Relaxed point defects in Ta3AlC (Cmcm)

Each is one defect in a periodic cell, named by the atoms that it adds and removes. Nearby atoms may have rearranged, and its site needn't be the most stable one. Unless it was free, the lattice is the bulk crystal's, which may come from another functional.

One interstitial O atom (Al14C14OTa42), relaxed in r2SCAN with the lattice free:
71
Lattice="0 0 8.5463 11.0574 5.5073 0 22.1149 22.0293 0" pbc="T T T"
Ta 14.208 9.512 0.234
Ta 6.29 4.042 0.386
Ta 11.067 9.549 0.386
Ta 15.801 15.028 0.359
Ta 18.976 15.044 0.353
Ta 23.672 20.536 0.359
Ta 31.554 26.059 0.353
Al 4.788 2.595 2.132
Ta 11.023 5.912 2.132
Ta 7.878 5.996 2.132
Al 12.57 8.102 2.132
Al 9.485 8.177 2.132
O 14.208 10.27 2.132
Ta 12.613 11.569 2.132
Ta 15.802 11.569 2.132
Al 14.208 13.73 2.132
Al 17.415 13.743 2.132
Ta 17.392 16.927 2.132
Ta 20.537 17.011 2.132
Al 22.057 19.251 2.132
Ta 25.265 22.463 2.132
Al 29.988 24.699 2.132
Ta 6.29 4.042 3.878
Ta 11.067 9.549 3.878
Ta 15.801 15.028 3.906
Ta 18.976 15.044 3.912
Ta 23.672 20.536 3.906
Ta 31.554 26.059 3.912
Ta 14.208 9.512 4.03
C 7.882 5.502 4.265
C 12.633 11.035 4.27
C 15.782 11.035 4.27
C 17.378 16.501 4.273
C 20.533 16.516 4.265
C 22.095 22.009 4.273
C 25.265 22 4.272
Ta 1.57 1.439 4.628
Ta 9.472 6.969 4.64
Ta 17.372 12.472 4.623
Ta 18.943 17.983 4.64
Ta 22.101 17.979 4.623
Ta 26.845 23.468 4.628
Ta 14.208 12.506 4.707
Al 3.15 2.744 6.405
Ta 7.877 5.021 6.405
Al 11.059 8.322 6.405
Ta 12.645 10.532 6.405
Ta 15.77 10.532 6.405
Al 15.838 13.832 6.405
Al 18.95 13.823 6.405
Ta 17.38 16.042 6.405
Ta 20.538 16.036 6.405
Al 20.523 19.33 6.405
Al 23.635 19.34 6.405
Ta 22.093 21.549 6.405
Ta 25.265 21.494 6.405
Al 28.413 24.844 6.405
Ta 14.208 12.506 8.104
Ta 1.57 1.439 8.183
Ta 9.472 6.969 8.171
Ta 17.372 12.472 8.188
Ta 18.943 17.983 8.171
Ta 22.101 17.979 8.188
Ta 26.845 23.468 8.183
C 7.882 5.502 8.545
C 12.633 11.035 8.54
C 15.782 11.035 8.54
C 17.378 16.501 8.538
C 20.533 16.516 8.545
C 22.095 22.009 8.538
C 25.265 22 8.539
